Relaxed point defects in TaAu8 (I4/mmm)

Each is one defect in a periodic cell, named by the atoms that it adds and removes. Nearby atoms may have rearranged, and its site needn't be the most stable one. Unless it was free, the lattice is the bulk crystal's, which may come from another functional.

One interstitial He atom (Au48HeTa6), relaxed in r2SCAN with the lattice free:
55
Lattice="0.0001 -9.872 -0.0129 8.7297 0.0001 0 0 0.0067 11.2224" pbc="T T T"
Au 8.725 -3.279 0.022
Au 2.789 -0.592 0.272
Au 5.932 -0.592 0.272
Ta 8.725 -0.369 0.485
Au 4.361 -8.33 1.208
He 4.361 -5.879 1.329
Au 1.443 -7.907 1.36
Au 7.278 -7.907 1.36
Au 1.543 -4.984 1.828
Au 7.178 -4.984 1.828
Au 1.424 -1.998 2.286
Au 7.297 -1.998 2.286
Ta 4.361 -4.335 2.358
Au 4.36 -1.676 2.397
Ta 8.725 -9.533 3.156
Au 2.82 -9.308 3.358
Au 5.901 -9.308 3.358
Au 8.725 -6.63 3.619
Au 2.957 -6.368 3.767
Au 5.764 -6.368 3.767
Au 8.725 -3.708 4.156
Au 2.846 -3.449 4.353
Au 5.875 -3.449 4.353
Au 1.398 -1.131 5.194
Au 4.36 -1.052 5.245
Au 7.323 -1.131 5.194
Au 1.39 -8.189 5.562
Au 7.332 -8.189 5.562
Au 4.361 -8.071 5.553
Au 1.437 -5.273 6.048
Au 7.284 -5.273 6.048
Ta 4.361 -5.157 6.072
Au 8.725 -2.816 7.019
Au 2.935 -2.925 7.146
Au 5.786 -2.925 7.146
Au 2.837 0.003 7.447
Au 5.884 0.003 7.447
Ta 8.725 -0.004 7.438
Au 2.938 -6.929 7.768
Au 5.783 -6.929 7.768
Au 8.725 -7.053 7.863
Ta 4.361 -4.714 8.812
Au 1.469 -4.594 8.913
Au 7.252 -4.594 8.913
Au 1.393 -1.693 9.305
Au 7.328 -1.693 9.305
Au 4.36 -1.834 9.384
Au 4.361 -8.796 9.628
Au 1.397 -8.737 9.675
Au 7.324 -8.737 9.675
Au 2.898 -6.433 10.578
Au 5.823 -6.433 10.578
Au 8.725 -6.198 10.751
Au 2.979 -3.57 11.201
Au 5.742 -3.57 11.201
